Relaxed crystal structures

RbGdS4 (P4/nbm), relaxed in r2SCAN:
{"group": "P4/nbm", "origin": 2, "cell": {"a": 5.993, "c": 8.275}, "sites": [["Rb", "2a", 0.25, 0.25, 0], ["Gd", "2b", 0.25, 0.25, 0.5], ["S", "8m", 0.1258, 0.8742, 0.3017]]}

GdPd3S4 (Pm-3n), relaxed in r2SCAN:
{"group": "Pm-3n", "cell": {"a": 6.687}, "sites": [["Gd", "2a", 0, 0, 0], ["Pd", "6d", 0.25, 0.5, 0], ["S", "8e", 0.25, 0.25, 0.25]]}

LiCa2GdS4 (I4/mmm), relaxed in r2SCAN:
{"group": "I4/mmm", "cell": {"a": 5.591, "c": 11.372}, "sites": [["Gd", "2a", 0, 0, 0], ["Li", "2b", 0, 0, 0.5], ["Ca", "4d", 0, 0.5, 0.25], ["S", "4c", 0, 0.5, 0], ["S", "4e", 0, 0, 0.2421]]}

LiGdPd2S4 (P42/mmc), relaxed in r2SCAN:
{"group": "P4_2/mmc", "cell": {"a": 6.834, "c": 6.521}, "sites": [["Gd", "2d", 0.5, 0, 0], ["Li", "2e", 0, 0, 0.25], ["Pd", "4m", 0.27, 0.5, 0], ["S", "8n", 0.2546, 0.2546, 0.25]]}

Gd2Pd5Se2S6 (C222), relaxed in r2SCAN:
{"group": "C222", "cell": {"a": 9.319, "b": 9.704, "c": 6.694}, "sites": [["Gd", "4k", 0.25, 0.25, 0.2516], ["Pd", "2a", 0, 0, 0], ["Pd", "8l", 0.3825, 0.1204, 0.7484], ["S", "4e", 0.2533, 0, 0], ["S", "4g", 0, 0.2451, 0], ["Se", "4f", 0.2399, 0, 0.5], ["S", "4h", 0, 0.2577, 0.5]]}

LiPb2GdS4 (I4/mmm), relaxed in r2SCAN:
{"group": "I4/mmm", "cell": {"a": 5.755, "c": 11.803}, "sites": [["Gd", "2a", 0, 0, 0], ["Li", "2b", 0, 0, 0.5], ["Pb", "4d", 0, 0.5, 0.25], ["S", "4c", 0, 0.5, 0], ["S", "4e", 0, 0, 0.2343]]}

Gd2Pt5S8 (P-4m2), relaxed in r2SCAN:
{"group": "P-4m2", "cell": {"a": 6.667, "c": 6.575}, "sites": [["Gd", "2g", 0, 0.5, 0.2672], ["Pt", "1a", 0, 0, 0], ["Pt", "4k", 0.2607, 0.5, 0.7443], ["S", "4h", 0.2492, 0.2492, 0], ["S", "4i", 0.251, 0.251, 0.5]]}

Gd2Pd5S8 (P-4m2), relaxed in r2SCAN:
{"group": "P-4m2", "cell": {"a": 6.677, "c": 6.603}, "sites": [["Gd", "2g", 0, 0.5, 0.2637], ["Pd", "1a", 0, 0, 0], ["Pd", "4k", 0.2623, 0.5, 0.7445], ["S", "4h", 0.2496, 0.2496, 0], ["S", "4i", 0.2514, 0.2514, 0.5]]}
